Relaxed crystal structures

GeSi11C12 (P-4m2), relaxed in r2SCAN:
{"group": "P-4m2", "cell": {"a": 3.093, "c": 26.221}, "sites": [["Ge", "1a", 0, 0, 0], ["Si", "2f", 0.5, 0.5, 0.0862], ["Si", "2e", 0, 0, 0.1689], ["Si", "2f", 0.5, 0.5, 0.2517], ["Si", "2e", 0, 0, 0.3345], ["Si", "2f", 0.5, 0.5, 0.4172], ["Si", "1d", 0, 0, 0.5], ["C", "2g", 0, 0.5, 0.0455], ["C", "2g", 0, 0.5, 0.8725], ["C", "2g", 0, 0.5, 0.2103], ["C", "2g", 0, 0.5, 0.7069], ["C", "2g", 0, 0.5, 0.3758], ["C", "2g", 0, 0.5, 0.5414]]}

BeSi5C4N2 (P-4m2), relaxed in r2SCAN:
{"group": "P-4m2", "cell": {"a": 3.021, "c": 12.659}, "sites": [["Be", "1a", 0, 0, 0], ["Si", "2f", 0.5, 0.5, 0.153], ["Si", "2e", 0, 0, 0.326], ["Si", "1c", 0.5, 0.5, 0.5], ["N", "2g", 0, 0.5, 0.0771], ["C", "2g", 0, 0.5, 0.7611], ["C", "2g", 0, 0.5, 0.413]]}

GeSi3C4 (P-4m2), relaxed in r2SCAN:
{"group": "P-4m2", "cell": {"a": 3.119, "c": 8.812}, "sites": [["Ge", "1a", 0, 0, 0], ["Si", "2f", 0.5, 0.5, 0.2551], ["Si", "1d", 0, 0, 0.5], ["C", "2g", 0, 0.5, 0.1347], ["C", "2g", 0, 0.5, 0.6226]]}
